Relaxed structures from a DFT study of GaMe3 adsorbed on GaN(0001), with OH on three in four of the top Ga atoms and H2O on the rest

They can include metastable forms and reference structures, such as a clean host or a free molecule. Learned potentials proposed many of the starting structures, and made any amorphous part.

A slab (C3Ga49H33N48O12), relaxed in r2SCAN+rVV10 with the first 57 atoms held:
145
Lattice="11.0056 0 0 -5.5028 9.5311 0 0 0 33" pbc="T T F"
H 1.828 0.011 5
H -0.904 1.588 5.001
H 1.827 3.166 5.001
H 7.331 3.188 5
H 4.599 4.765 5.001
H 7.33 6.343 5
H 1.828 6.365 5.001
H -0.904 7.942 5.001
H 1.827 9.52 5.001
N 7.339 0.003 6.021
N 4.586 1.588 5.954
N 10.085 1.588 6.021
N 1.836 3.18 6.021
N 7.339 3.174 6.02
N -0.917 4.766 5.954
N 4.582 4.765 6.021
N -3.667 6.357 6.02
N 1.836 6.351 6.021
N -0.921 7.942 6.021
N 4.586 7.942 5.954
N -3.667 9.528 6.02
Ga 3.708 0.068 6.604
Ga 0.917 1.588 6.64
Ga 6.341 1.589 6.604
Ga 3.708 3.109 6.604
Ga -1.795 3.245 6.604
Ga 0.839 4.766 6.604
Ga 6.42 4.765 6.64
Ga -1.795 6.286 6.604
Ga 3.708 6.422 6.604
Ga 0.917 7.942 6.64
Ga 6.342 7.943 6.604
Ga 3.708 9.463 6.603
N 3.668 0 8.56
N 9.171 0 8.56
N 0.917 1.589 8.56
N 6.42 1.589 8.56
N -1.834 3.177 8.56
N 3.668 3.177 8.56
N 0.917 4.766 8.56
N 6.42 4.766 8.56
N -1.834 6.354 8.56
N 3.668 6.354 8.56
N -4.586 7.943 8.56
N 0.917 7.943 8.56
Ga 1.834 0 9.198
Ga 7.337 0 9.198
Ga -0.917 1.589 9.198
Ga 4.586 1.589 9.198
Ga 1.834 3.177 9.198
Ga 7.337 3.177 9.198
Ga -0.917 4.766 9.198
Ga 4.586 4.766 9.198
Ga -3.668 6.354 9.198
Ga 1.834 6.354 9.198
Ga -0.917 7.943 9.198
Ga 4.586 7.943 9.198
N -0.916 1.592 11.138
N 1.837 3.173 11.143
N 7.339 3.162 11.146
N -0.912 4.771 11.136
N 4.585 4.774 11.14
N 7.335 6.338 11.129
N 1.83 6.361 11.143
N -0.914 7.941 11.139
N 4.582 7.96 11.137
N -3.667 9.525 11.131
N 4.595 1.597 11.153
N 1.826 9.528 11.157
Ga 3.674 0.001 11.772
Ga 9.164 0.014 11.805
Ga 0.915 1.578 11.771
Ga 6.423 1.582 11.831
Ga -1.826 3.187 11.79
Ga 3.673 3.184 11.786
Ga 0.916 4.768 11.784
Ga 6.425 4.75 11.78
Ga -1.839 6.352 11.788
Ga 3.668 6.375 11.775
Ga 0.909 7.941 11.818
Ga 6.419 7.926 11.766
N 3.667 0.008 13.703
N 0.931 1.566 13.712
N -1.814 3.198 13.719
N 6.417 4.732 13.712
N 0.928 4.756 13.731
N -1.852 6.347 13.72
N 3.678 6.398 13.712
N 6.426 7.915 13.695
N 9.159 0.037 13.755
N 6.415 1.577 13.814
N 3.673 3.206 13.751
N 0.895 7.929 13.771
Ga 1.83 3.168 14.302
Ga 4.595 4.806 14.292
Ga -3.664 9.502 14.28
Ga -0.903 1.62 14.382
Ga 4.56 1.589 14.392
Ga 7.37 3.173 14.394
Ga -0.911 4.78 14.399
Ga 1.848 6.341 14.368
Ga 7.328 6.331 14.368
Ga -0.957 7.937 14.38
Ga 4.601 7.986 14.367
Ga 1.828 9.511 14.439
O 4.173 1.689 16.19
O -0.542 1.839 16.173
O 1.873 2.913 16.217
O 7.762 3.305 16.181
O -0.668 5.128 16.182
O 4.68 5.119 16.202
O 7.031 6.163 16.193
O 2.126 6.32 16.191
O -1.345 8.144 16.171
O 4.937 8.134 16.169
O -3.726 9.252 16.195
O 1.899 9.242 16.282
H 2.691 2.35 16.423
H 5.555 5.652 16.36
H 1.848 8.271 16.407
H -2.918 8.693 16.413
H -4.598 8.755 16.386
H 1.012 2.45 16.453
H 7.492 5.359 16.485
H 3.889 5.643 16.478
H 9.677 2.157 16.639
H 1.388 5.864 16.624
H 4.363 0.858 16.65
H -1.206 4.56 16.744
H -1.132 7.341 16.667
H 4.267 8.629 16.659
H 7.117 2.94 16.801
H 5.797 2.278 17.974
H 9.903 0.485 18.345
Ga 7.297 0.146 18.416
H 0.772 7.279 18.375
C 6.569 1.972 18.686
H -0.498 8.477 18.685
H 7.336 2.748 18.756
H 4.003 8.347 18.794
C 0.543 8.218 18.887
C 3.693 9.391 18.895
H 6.068 1.95 19.66
H 9.31 0.115 19.954
H 0.629 8.019 19.96

A slab (C3Ga49H33N48O12), relaxed in r2SCAN+rVV10 with the first 57 atoms held:
145
Lattice="11.0056 0 0 -5.5028 9.5311 0 0 0 33" pbc="T T F"
H 1.828 0.011 5
H -0.904 1.588 5.001
H 1.827 3.166 5.001
H 7.331 3.188 5
H 4.599 4.765 5.001
H 7.33 6.343 5
H 1.828 6.365 5.001
H -0.904 7.942 5.001
H 1.827 9.52 5.001
N 7.339 0.003 6.021
N 4.586 1.588 5.954
N 10.085 1.588 6.021
N 1.836 3.18 6.021
N 7.339 3.174 6.02
N -0.917 4.766 5.954
N 4.582 4.765 6.021
N -3.667 6.357 6.02
N 1.836 6.351 6.021
N -0.921 7.942 6.021
N 4.586 7.942 5.954
N -3.667 9.528 6.02
Ga 3.708 0.068 6.604
Ga 0.917 1.588 6.64
Ga 6.341 1.589 6.604
Ga 3.708 3.109 6.604
Ga -1.795 3.245 6.604
Ga 0.839 4.766 6.604
Ga 6.42 4.765 6.64
Ga -1.795 6.286 6.604
Ga 3.708 6.422 6.604
Ga 0.917 7.942 6.64
Ga 6.342 7.943 6.604
Ga 3.708 9.463 6.603
N 3.668 0 8.56
N 9.171 0 8.56
N 0.917 1.589 8.56
N 6.42 1.589 8.56
N -1.834 3.177 8.56
N 3.668 3.177 8.56
N 0.917 4.766 8.56
N 6.42 4.766 8.56
N -1.834 6.354 8.56
N 3.668 6.354 8.56
N -4.586 7.943 8.56
N 0.917 7.943 8.56
Ga 1.834 0 9.198
Ga 7.337 0 9.198
Ga -0.917 1.589 9.198
Ga 4.586 1.589 9.198
Ga 1.834 3.177 9.198
Ga 7.337 3.177 9.198
Ga -0.917 4.766 9.198
Ga 4.586 4.766 9.198
Ga -3.668 6.354 9.198
Ga 1.834 6.354 9.198
Ga -0.917 7.943 9.198
Ga 4.586 7.943 9.198
N -0.909 1.599 11.129
N 1.833 3.178 11.142
N 7.334 3.161 11.148
N -0.921 4.775 11.14
N 4.591 4.768 11.143
N 7.335 6.341 11.133
N 1.83 6.356 11.14
N -0.91 7.941 11.144
N 4.581 7.955 11.131
N -3.658 9.528 11.131
N 7.325 0 11.153
N 4.588 1.59 11.159
Ga 9.169 0.021 11.77
Ga 0.923 1.577 11.776
Ga 6.415 1.583 11.835
Ga -1.831 3.185 11.787
Ga 3.667 3.181 11.785
Ga 0.908 4.769 11.786
Ga 6.429 4.752 11.792
Ga -1.841 6.361 11.799
Ga 3.667 6.365 11.765
Ga -4.583 7.937 11.758
Ga 0.917 7.936 11.813
Ga -1.827 9.524 11.799
N 9.181 0.04 13.704
N 0.942 1.567 13.706
N -1.823 3.188 13.715
N 3.66 3.203 13.747
N 6.427 4.734 13.734
N 0.906 4.765 13.733
N -1.859 6.37 13.74
N 3.68 6.382 13.707
N 6.417 7.934 13.68
N -1.825 9.519 13.747
N 6.407 1.57 13.822
N 0.921 7.919 13.762
Ga 1.813 3.177 14.301
Ga 4.597 4.788 14.297
Ga 4.6 7.976 14.267
Ga -0.891 1.617 14.36
Ga 4.553 1.592 14.406
Ga 7.371 3.167 14.416
Ga -0.934 4.777 14.388
Ga 1.853 6.332 14.393
Ga 7.314 6.346 14.372
Ga -0.921 7.938 14.407
Ga -3.661 9.5 14.359
Ga 1.862 9.5 14.396
O -3.924 9.165 16.149
O 4.026 1.71 16.167
O -0.61 1.773 16.175
O 1.731 2.942 16.219
O 7.768 3.188 16.2
O -0.806 5.042 16.197
O 4.686 5.046 16.206
O 2.262 6.077 16.166
O 6.929 6.271 16.177
O 4.568 8.207 16.19
O 2.263 9.252 16.184
O -0.832 7.812 16.267
H 0.859 2.454 16.411
H 3.827 5.508 16.448
H 5.518 5.63 16.375
H -0.855 6.835 16.42
H 3.668 8.686 16.369
H 2.546 2.406 16.456
H -3.958 7.163 16.545
H 5.341 8.766 16.459
H 9.611 2.166 16.588
H -1.59 4.668 16.626
H 1.537 5.719 16.694
H 1.618 8.716 16.663
H -3.234 9.486 16.739
H 7.027 3.28 16.807
H 4.561 1.286 16.853
H 6.331 1.014 17.691
Ga -0.7 8.408 18.324
C 5.656 0.684 18.485
H 0.172 5.965 18.524
H 1.541 7.093 18.537
H -3.085 7.4 18.546
H 4.955 1.49 18.723
H -3.197 9.159 18.758
C 0.512 6.943 18.873
C -2.574 8.28 18.943
H 6.295 0.572 19.369
H 0.536 6.904 19.966
H -2.538 8.159 20.031

A slab (C3Ga49H33N48O12), relaxed in r2SCAN+rVV10 with the first 57 atoms held:
145
Lattice="11.0056 0 0 -5.5028 9.5311 0 0 0 33" pbc="T T F"
H 1.828 0.011 5
H -0.904 1.588 5.001
H 1.827 3.166 5.001
H 7.331 3.188 5
H 4.599 4.765 5.001
H 7.33 6.343 5
H 1.828 6.365 5.001
H -0.904 7.942 5.001
H 1.827 9.52 5.001
N 7.339 0.003 6.021
N 4.586 1.588 5.954
N 10.085 1.588 6.021
N 1.836 3.18 6.021
N 7.339 3.174 6.02
N -0.917 4.766 5.954
N 4.582 4.765 6.021
N -3.667 6.357 6.02
N 1.836 6.351 6.021
N -0.921 7.942 6.021
N 4.586 7.942 5.954
N -3.667 9.528 6.02
Ga 3.708 0.068 6.604
Ga 0.917 1.588 6.64
Ga 6.341 1.589 6.604
Ga 3.708 3.109 6.604
Ga -1.795 3.245 6.604
Ga 0.839 4.766 6.604
Ga 6.42 4.765 6.64
Ga -1.795 6.286 6.604
Ga 3.708 6.422 6.604
Ga 0.917 7.942 6.64
Ga 6.342 7.943 6.604
Ga 3.708 9.463 6.603
N 3.668 0 8.56
N 9.171 0 8.56
N 0.917 1.589 8.56
N 6.42 1.589 8.56
N -1.834 3.177 8.56
N 3.668 3.177 8.56
N 0.917 4.766 8.56
N 6.42 4.766 8.56
N -1.834 6.354 8.56
N 3.668 6.354 8.56
N -4.586 7.943 8.56
N 0.917 7.943 8.56
Ga 1.834 0 9.198
Ga 7.337 0 9.198
Ga -0.917 1.589 9.198
Ga 4.586 1.589 9.198
Ga 1.834 3.177 9.198
Ga 7.337 3.177 9.198
Ga -0.917 4.766 9.198
Ga 4.586 4.766 9.198
Ga -3.668 6.354 9.198
Ga 1.834 6.354 9.198
Ga -0.917 7.943 9.198
Ga 4.586 7.943 9.198
N -0.916 1.604 11.133
N 4.588 1.59 11.148
N 1.837 3.17 11.137
N -0.919 4.774 11.142
N 4.587 4.771 11.143
N 7.34 6.34 11.136
N 1.83 6.356 11.139
N -0.913 7.941 11.143
N 4.588 7.954 11.139
N -3.669 9.522 11.133
N 1.828 9.528 11.147
N 7.332 3.169 11.15
Ga 9.17 0.021 11.776
Ga 0.916 1.577 11.774
Ga 6.416 1.579 11.816
Ga -1.833 3.192 11.797
Ga 3.672 3.177 11.782
Ga 0.914 4.761 11.778
Ga 6.423 4.761 11.794
Ga -1.836 6.359 11.806
Ga 3.666 6.368 11.768
Ga 0.915 7.939 11.808
Ga 6.428 7.926 11.777
Ga -1.835 9.528 11.786
N 9.184 0.041 13.71
N 0.926 1.567 13.701
N -1.836 3.206 13.739
N 3.673 3.195 13.74
N 0.925 4.748 13.717
N 6.414 4.753 13.739
N 3.673 6.389 13.716
N 6.427 7.907 13.718
N -1.841 9.527 13.716
N 6.409 1.562 13.784
N -1.847 6.363 13.751
N 0.92 7.924 13.756
Ga 1.828 3.157 14.296
Ga 4.589 4.791 14.305
Ga 4.596 7.98 14.279
Ga -0.9 1.626 14.375
Ga 4.558 1.579 14.393
Ga 7.339 3.156 14.377
Ga -0.907 4.783 14.403
Ga 1.838 6.337 14.364
Ga 7.335 6.341 14.413
Ga -0.926 7.949 14.397
Ga -3.664 9.511 14.354
Ga 1.858 9.505 14.402
O 4.244 1.661 16.207
O -0.607 1.813 16.176
O 1.88 2.878 16.215
O 7.481 3.331 16.203
O 4.298 4.941 16.193
O -0.528 5.089 16.165
O 2.113 6.075 16.184
O 4.675 8.23 16.196
O -0.946 8.257 16.202
O -4.002 9.391 16.155
O 2.243 9.375 16.196
H 3.338 5.428 16.335
O 7.206 6.065 16.263
H 2.703 2.328 16.42
H 7.3 5.085 16.359
H 3.851 8.741 16.447
H 5.532 8.757 16.381
H 1.041 2.39 16.457
H 1.332 5.615 16.545
H 4.329 0.768 16.58
H 9.632 2.199 16.619
H 6.844 2.801 16.697
H 4.979 5.396 16.719
H -0.877 7.427 16.691
H -3.322 8.918 16.654
H 1.536 8.939 16.688
H -1.215 4.875 16.805
H -2.354 4.156 18.352
Ga -3.689 6.419 18.411
H -2.318 8.67 18.388
H 4.688 6.489 18.483
H 5.243 4.811 18.72
H -1.252 5.503 18.748
H -4.035 9.014 18.71
C -2.267 5.114 18.873
C 5.478 5.862 18.908
C -3.231 8.291 18.855
H -2.378 4.891 19.939
H -3.026 8.255 19.931
H 5.415 5.995 19.993

A slab (C3Ga49H33N48O12), relaxed in r2SCAN+rVV10 with the first 57 atoms held:
145
Lattice="11.0056 0 0 -5.5028 9.5311 0 0 0 33" pbc="T T F"
H 1.828 0.011 5
H -0.904 1.588 5.001
H 1.827 3.166 5.001
H 7.331 3.188 5
H 4.599 4.765 5.001
H 7.33 6.343 5
H 1.828 6.365 5.001
H -0.904 7.942 5.001
H 1.827 9.52 5.001
N 7.339 0.003 6.021
N 4.586 1.588 5.954
N 10.085 1.588 6.021
N 1.836 3.18 6.021
N 7.339 3.174 6.02
N -0.917 4.766 5.954
N 4.582 4.765 6.021
N -3.667 6.357 6.02
N 1.836 6.351 6.021
N -0.921 7.942 6.021
N 4.586 7.942 5.954
N -3.667 9.528 6.02
Ga 3.708 0.068 6.604
Ga 0.917 1.588 6.64
Ga 6.341 1.589 6.604
Ga 3.708 3.109 6.604
Ga -1.795 3.245 6.604
Ga 0.839 4.766 6.604
Ga 6.42 4.765 6.64
Ga -1.795 6.286 6.604
Ga 3.708 6.422 6.604
Ga 0.917 7.942 6.64
Ga 6.342 7.943 6.604
Ga 3.708 9.463 6.603
N 3.668 0 8.56
N 9.171 0 8.56
N 0.917 1.589 8.56
N 6.42 1.589 8.56
N -1.834 3.177 8.56
N 3.668 3.177 8.56
N 0.917 4.766 8.56
N 6.42 4.766 8.56
N -1.834 6.354 8.56
N 3.668 6.354 8.56
N -4.586 7.943 8.56
N 0.917 7.943 8.56
Ga 1.834 0 9.198
Ga 7.337 0 9.198
Ga -0.917 1.589 9.198
Ga 4.586 1.589 9.198
Ga 1.834 3.177 9.198
Ga 7.337 3.177 9.198
Ga -0.917 4.766 9.198
Ga 4.586 4.766 9.198
Ga -3.668 6.354 9.198
Ga 1.834 6.354 9.198
Ga -0.917 7.943 9.198
Ga 4.586 7.943 9.198
N -0.913 1.601 11.131
N 1.836 3.173 11.142
N 7.336 3.164 11.145
N -0.917 4.776 11.14
N 4.586 4.769 11.142
N 7.338 6.34 11.134
N 1.83 6.358 11.143
N -0.913 7.941 11.146
N 4.585 7.955 11.136
N -3.665 9.524 11.129
N 4.59 1.591 11.154
N 1.822 9.529 11.151
Ga 9.167 0.021 11.772
Ga 0.918 1.573 11.774
Ga 6.418 1.584 11.828
Ga -1.83 3.191 11.79
Ga 3.671 3.178 11.784
Ga 0.913 4.766 11.784
Ga 6.426 4.753 11.784
Ga -1.839 6.358 11.806
Ga 3.666 6.368 11.767
Ga -4.579 7.932 11.767
Ga 0.914 7.939 11.818
Ga -1.834 9.528 11.791
N 9.176 0.041 13.706
N 0.93 1.562 13.703
N -1.824 3.203 13.722
N 6.416 4.733 13.718
N 0.922 4.757 13.729
N 3.68 6.385 13.716
N 6.424 7.921 13.698
N -1.842 9.529 13.724
N 6.412 1.574 13.805
N 3.669 3.196 13.751
N -1.857 6.359 13.75
N 0.917 7.922 13.772
Ga 1.82 3.16 14.292
Ga 4.596 4.785 14.29
Ga 4.6 7.985 14.266
Ga -0.9 1.623 14.361
Ga 4.558 1.578 14.399
Ga 7.363 3.168 14.399
Ga -0.915 4.781 14.404
Ga 1.848 6.336 14.382
Ga 7.313 6.339 14.385
Ga -0.937 7.945 14.403
Ga -3.668 9.508 14.372
Ga 1.856 9.508 14.409
O 4.206 1.667 16.21
O -0.612 1.799 16.167
O 1.855 2.871 16.202
O 7.684 3.368 16.2
O -0.662 5.081 16.197
O 4.535 5.066 16.231
O 2.196 6.096 16.186
O 6.937 6.225 16.195
O -1.013 8.185 16.218
O 4.673 8.237 16.183
O -3.952 9.363 16.193
O 2.251 9.396 16.204
H 2.672 2.313 16.41
H 1.01 2.392 16.447
H 3.627 5.542 16.385
H 5.328 5.666 16.413
H 5.539 8.734 16.389
H 3.859 8.762 16.435
H 7.339 5.396 16.509
H 4.271 0.778 16.595
H 9.592 2.127 16.598
H 1.457 5.632 16.609
H -3.304 8.75 16.57
H -1.256 4.544 16.732
H -0.937 7.325 16.656
H 1.559 8.953 16.709
H 7.05 2.937 16.785
H 5.849 2.262 18.239
H 1.969 4.214 18.6
H 5.777 6.601 18.628
H 4.024 6.862 18.716
H 7.001 3.502 18.834
H 2.62 2.597 18.925
Ga 4.533 4.345 18.939
C 6.016 3.054 18.975
C 4.855 6.274 19.113
C 2.71 3.656 19.174
H 6.016 2.565 19.954
H 2.449 3.77 20.231
H 4.943 6.513 20.178
